Relaxed point defects in AgAlZn2Te4 (Pmn21)

Each is one defect in a periodic cell, named by the atoms that it adds and removes. Nearby atoms may have rearranged, and its site needn't be the most stable one. Unless it was free, the lattice is the bulk crystal's, which may come from another functional.

One Te vacancy (Ag6Al6Te23Zn12, charge +2), relaxed in r2SCAN:
47
Lattice="0 7.5227 -7.1962 8.7662 0 -7.1962 -8.7662 -7.5227 -7.1962" pbc="T T T"
Te -0.041 -1.224 -18.751
Al -0.026 1.283 -17.933
Te -0.003 -6.139 -15.4
Te 6.54 5.028 -15.351
Te -2.303 -2.565 -15.326
Te 2.301 -2.563 -15.332
Te -0.011 1.48 -15.313
Te -4.348 1.203 -15.193
Te 4.398 1.23 -15.13
Ag 0.002 -1.198 -14.985
Zn -2.193 -5.04 -14.447
Al -4.401 -1.319 -14.424
Zn 2.227 2.54 -14.393
Zn -2.232 2.553 -14.39
Te -2.126 -5.101 -11.789
Te 2.073 -5.081 -11.816
Te 4.42 -1.356 -11.777
Te -4.438 -1.337 -11.78
Te 4.402 6.121 -11.776
Te -2.24 2.536 -11.729
Te 2.211 2.517 -11.737
Te 6.623 2.499 -11.732
Ag -4.403 -6.351 -10.758
Zn -6.627 -2.516 -10.808
Zn 2.218 5.044 -10.79
Zn 6.55 4.964 -10.787
Ag -4.493 1.213 -10.661
Ag 4.42 1.183 -10.674
Zn 2.781 -2.958 -10.623
Zn -2.791 -2.935 -10.643
Al -0.014 2.03 -10.638
Te -2.242 -2.5 -8.165
Te -0.004 1.444 -8.162
Te 2.275 -2.518 -8.145
Te 2.223 5.019 -8.137
Te 4.376 1.215 -7.954
Zn -6.552 -5.052 -7.282
Al -4.379 -1.305 -7.218
Al 4.418 -1.301 -7.202
Ag 0.016 -1.184 -7.218
Zn -2.2 2.576 -7.17
Zn 2.23 2.565 -7.158
Ag -0.001 6.354 -7.121
Te 0.043 -1.209 -4.458
Te 2.143 2.529 -4.525
Zn -2.145 -2.446 -3.612
Al 0.001 1.313 -3.632

One Te vacancy (Ag6Al6Te23Zn12), loosely relaxed in r2SCAN:
47
Lattice="0 7.5227 -7.1962 8.7662 0 -7.1962 -8.7662 -7.5227 -7.1962" pbc="T T T"
Te -0.004 -1.195 -18.857
Al -0.019 1.307 -17.983
Te -0.01 -6.096 -15.439
Te 0.001 1.222 -15.368
Te 6.513 5.005 -15.406
Te -2.117 -2.406 -15.306
Te 2.111 -2.404 -15.316
Te -4.379 1.235 -15.248
Te 4.391 1.214 -15.248
Zn -2.204 -4.912 -14.512
Al -4.342 -1.317 -14.504
Zn -2.132 2.472 -14.477
Zn 2.149 2.464 -14.472
Te 4.401 -1.426 -11.851
Te -2.11 -4.963 -11.811
Te 2.058 -4.946 -11.833
Te -4.399 -1.331 -11.838
Te -2.113 2.46 -11.806
Te 2.119 2.478 -11.803
Te 6.634 2.53 -11.79
Te 4.4 6.115 -11.824
Ag 0.004 -1.356 -11.637
Al 0.005 1.134 -10.917
Ag -4.372 -6.326 -10.833
Zn -2.322 -2.555 -10.8
Zn 2.316 -2.577 -10.781
Zn -6.595 -2.492 -10.772
Ag 4.376 1.173 -10.822
Ag -4.449 1.278 -10.833
Zn 2.182 4.98 -10.849
Zn 6.597 5.006 -10.764
Te -0.005 1.418 -8.282
Te -2.234 -2.522 -8.184
Te 2.222 -2.521 -8.166
Te 2.257 5.013 -8.193
Te 4.399 1.23 -8.048
Zn -6.553 -4.913 -7.345
Al -4.426 -1.337 -7.318
Al 4.391 -1.299 -7.271
Zn -2.198 2.52 -7.26
Zn 2.199 2.527 -7.257
Ag -0.013 -1.126 -7.198
Ag -0.005 6.356 -7.233
Te 2.138 2.553 -4.592
Te 0.008 -1.214 -4.436
Zn -2.158 -2.574 -3.664
Al -0.001 1.325 -3.671

One Te vacancy (Ag6Al6Te23Zn12, charge -2), relaxed in r2SCAN:
47
Lattice="0 7.5227 -7.1962 8.7662 0 -7.1962 -8.7662 -7.5227 -7.1962" pbc="T T T"
Te -0.112 -1.154 -18.835
Al -0.188 1.432 -18.068
Zn 0.234 1.491 -15.699
Te -0.101 -6.046 -15.377
Te 2.193 -2.393 -15.324
Te -2.237 -2.313 -15.289
Te 6.424 4.997 -15.324
Te -4.364 1.288 -15.163
Te 4.403 1.167 -15.112
Zn -2.306 -4.844 -14.474
Al -4.476 -1.189 -14.449
Zn 2.019 2.015 -14.08
Ag 0.748 -0.344 -14
Te 2.041 -4.981 -11.83
Te -2.298 -4.898 -11.846
Te 4.344 -1.455 -11.787
Te -4.477 -1.298 -11.791
Te -2.108 2.492 -11.839
Te 4.295 6.137 -11.758
Te 6.547 2.559 -11.671
Te -0.044 -1.163 -11.488
Te 2.109 2.538 -11.499
Zn -6.676 -2.391 -10.797
Ag -4.475 -6.317 -10.703
Zn 2.113 -2.57 -10.741
Zn -2.324 -2.443 -10.736
Ag 4.357 1.093 -10.699
Ag -4.399 1.339 -10.721
Al -0.117 1.371 -10.669
Zn 2.093 5.06 -10.729
Zn 6.509 5.065 -10.727
Te -2.275 -2.776 -8.15
Te 2.153 -2.79 -8.062
Te 2.178 5.004 -8.076
Te -0.058 1.345 -8.034
Te 4.303 1.163 -7.939
Zn -6.557 -4.972 -7.294
Al -4.268 -1.398 -7.267
Al 4.236 -1.413 -7.199
Ag -0.107 -1.337 -7.187
Ag -0.097 6.379 -7.207
Zn -2.236 2.528 -7.139
Zn 2.138 2.518 -7.142
Te 2.058 2.596 -4.486
Te -0.089 -1.196 -4.369
Zn -2.257 -2.657 -3.601
Al -0.077 1.339 -3.603

One Te vacancy (Ag6Al6Te23Zn12, charge -4), loosely relaxed in r2SCAN:
47
Lattice="0 7.5227 -7.1962 8.7662 0 -7.1962 -8.7662 -7.5227 -7.1962" pbc="T T T"
Te -0.031 -1.272 -18.729
Te -0.015 1.546 -15.485
Te -0.034 -6.156 -15.447
Te -2.2 -2.495 -15.375
Te 2.254 -2.566 -15.338
Te 4.304 1.236 -15.345
Te 6.492 5.065 -15.332
Te -4.377 1.265 -15.07
Al -4.299 -1.266 -14.407
Ag 0.081 -0.998 -14.425
Zn 2.109 2.527 -14.393
Zn -2.094 -4.923 -14.307
Zn -2.078 2.441 -14.235
Te -4.353 -1.569 -11.793
Te 4.247 -1.515 -11.814
Te 6.576 2.345 -11.787
Te -1.595 -4.996 -11.738
Te 2.146 2.537 -11.7
Te 4.456 6.156 -11.708
Te -0.023 -1.053 -11.605
Te -2.311 2.489 -11.573
Al 1.303 -5.158 -11.473
Zn 6.686 4.852 -10.888
Zn 1.881 -2.874 -10.846
Zn -6.703 -2.588 -10.812
Zn -2.083 -2.574 -10.824
Ag -5.979 0.499 -10.808
Al -0.079 1.422 -10.802
Zn 2.224 5.014 -10.779
Ag 4.314 1.033 -10.711
Ag -3.945 -6.272 -10.647
Te -2.295 -2.526 -8.133
Te 2.29 -2.454 -8.09
Te -0.012 1.475 -8.145
Te 2.3 5.03 -8.113
Te 4.436 1.28 -7.928
Al -4.434 -1.27 -7.261
Zn -2.323 2.526 -7.264
Ag -0.032 -1.184 -7.205
Al 4.37 -1.253 -7.145
Zn 2.221 2.55 -7.103
Ag 0.014 6.308 -7.067
Zn -6.735 -5.024 -6.665
Te 2.234 2.377 -4.46
Te -0.011 -1.281 -4.409
Zn -2.28 -2.515 -3.629
Al -0.018 1.242 -3.628

One Te vacancy (Ag6Al6Te23Zn12, charge -3, atomic moments summing to 0.5 μB), relaxed in r2SCAN:
47
Lattice="0 7.5227 -7.1962 8.7662 0 -7.1962 -8.7662 -7.5227 -7.1962" pbc="T T T"
Te 0.005 -1.342 -18.665
Te 0.115 1.566 -15.521
Te 0.026 -6.167 -15.376
Te -2.182 -2.482 -15.35
Te 4.354 1.187 -15.322
Te 6.536 5.022 -15.311
Te 2.288 -2.7 -15.222
Te -4.264 1.242 -15.14
Ag 0.148 -1.043 -14.502
Zn -2.069 -4.928 -14.353
Al -4.292 -1.277 -14.388
Zn 2.259 2.555 -14.376
Zn -2.025 2.52 -14.34
Te -4.495 -1.389 -11.754
Ag -6.541 0.594 -11.813
Te 6.618 2.347 -11.766
Te -1.793 -4.847 -11.728
Te 4.218 -1.572 -11.747
Te -0.012 -1.021 -11.662
Te -2.255 2.486 -11.666
Te 2.206 2.532 -11.694
Te 4.471 6.129 -11.716
Al 0.868 -5.047 -10.934
Zn -2.161 -2.368 -10.833
Al -0.034 1.447 -10.827
Zn 6.637 4.839 -10.831
Zn 2.222 5.012 -10.782
Ag -4.005 -6.3 -10.714
Zn 1.856 -2.807 -10.743
Zn -6.681 -2.708 -10.723
Ag 4.371 1.003 -10.715
Te 0.016 1.47 -8.17
Te -2.274 -2.479 -8.142
Te 2.31 -2.426 -8.051
Te 2.321 5.035 -8.119
Te 4.47 1.278 -7.931
Al -4.44 -1.299 -7.195
Al 4.435 -1.254 -7.153
Ag -0.02 -1.153 -7.164
Zn -2.289 2.477 -7.245
Zn 2.241 2.549 -7.14
Ag 0.054 6.291 -7.011
Zn -6.573 -5.251 -6.563
Te 2.246 2.332 -4.489
Te -0.022 -1.287 -4.38
Zn -2.276 -2.563 -3.594
Al 0.01 1.23 -3.583

One Te vacancy (Ag6Al6Te23Zn12, charge -1, atomic moments summing to 0.5 μB), loosely relaxed in r2SCAN:
47
Lattice="0 7.5227 -7.1962 8.7662 0 -7.1962 -8.7662 -7.5227 -7.1962" pbc="T T T"
Te 0.015 -1.323 -18.84
Al -0.038 1.183 -17.878
Te 0.012 -6.122 -15.36
Te -2.089 -2.361 -15.278
Te 2.129 -2.401 -15.279
Ag -0.028 0.897 -15.31
Te 6.498 4.949 -15.316
Te -4.309 1.232 -15.158
Te 4.293 1.123 -15.111
Zn -2.159 -4.896 -14.395
Al -4.312 -1.31 -14.394
Zn 1.865 2.344 -14.323
Zn -2.029 2.442 -14.332
Te -4.354 -1.458 -11.756
Te 4.378 -1.515 -11.771
Te 2.082 -5.064 -11.717
Te -2.111 -5.047 -11.738
Te 0.017 -1.223 -11.745
Te -2.118 2.427 -11.662
Te 2.113 2.466 -11.658
Te 6.606 2.454 -11.693
Te 4.403 6.068 -11.75
Zn 2.092 -2.575 -10.794
Zn -2.097 -2.547 -10.818
Zn 2.201 4.955 -10.76
Ag -4.371 -6.373 -10.738
Zn -6.577 -2.562 -10.732
Ag -4.444 1.131 -10.7
Ag 4.35 1.063 -10.736
Al 0.004 1.201 -10.745
Zn 6.604 4.951 -10.725
Te 2.23 -2.654 -8.119
Te -2.173 -2.613 -8.135
Te -0.024 1.373 -8.116
Te 2.312 4.98 -8.107
Te 4.413 1.175 -7.962
Zn -6.553 -4.903 -7.182
Al -4.37 -1.425 -7.223
Al 4.355 -1.38 -7.195
Zn -2.276 2.456 -7.169
Zn 2.226 2.482 -7.171
Ag 0.014 6.3 -7.212
Ag 0.048 -1.227 -7.126
Te 2.14 2.477 -4.51
Te 0.004 -1.27 -4.346
Zn -2.192 -2.603 -3.581
Al -0.007 1.27 -3.599

One Te vacancy (Ag6Al6Te23Zn12, charge +1, atomic moments summing to 0.5 μB), relaxed in r2SCAN:
47
Lattice="0 7.5227 -7.1962 8.7662 0 -7.1962 -8.7662 -7.5227 -7.1962" pbc="T T T"
Te -0.033 -1.292 -18.841
Al -1.317 0.595 -17.493
Te -0.025 -6.113 -15.412
Te -2.234 -2.463 -15.42
Te -0.006 1.477 -15.371
Te 2.181 -2.401 -15.348
Te 6.504 5.027 -15.29
Te -4.293 1.269 -15.158
Te 4.395 1.251 -15.149
Zn -2.236 -4.917 -14.469
Al -4.373 -1.3 -14.475
Zn 2.214 2.554 -14.411
Ag -0.075 -1.071 -14.315
Zn -2.103 2.597 -14.315
Te -1.779 -4.832 -11.885
Te 4.396 -1.537 -11.809
Te -4.456 -1.428 -11.841
Te 6.629 2.379 -11.751
Te 2.188 2.521 -11.756
Te 4.399 6.101 -11.755
Te -2.118 2.583 -11.691
Te -0.064 -1.153 -11.563
Zn 6.602 4.857 -10.903
Ag -3.939 -6.326 -10.787
Zn -6.643 -2.563 -10.819
Zn -2.288 -2.523 -10.776
Ag 4.344 1.047 -10.779
Al 0.028 1.383 -10.811
Zn 2.181 4.983 -10.787
Zn 2.191 -1.852 -10.551
Ag -3.929 0.891 -10.584
Te 0.042 1.465 -8.177
Te -2.265 -2.473 -8.141
Te 2.233 -2.444 -8.055
Te 2.253 5.022 -8.135
Te 4.401 1.236 -8.016
Zn -6.503 -4.96 -7.872
Al -4.398 -1.285 -7.24
Al 4.398 -1.261 -7.17
Zn -2.155 2.534 -7.188
Zn 2.253 2.553 -7.151
Ag 0.012 6.356 -7.195
Ag -0.052 -1.103 -7.146
Te 2.272 2.44 -4.485
Te 0.009 -1.251 -4.393
Al 0.053 1.273 -3.647
Zn -2.153 -2.492 -3.506
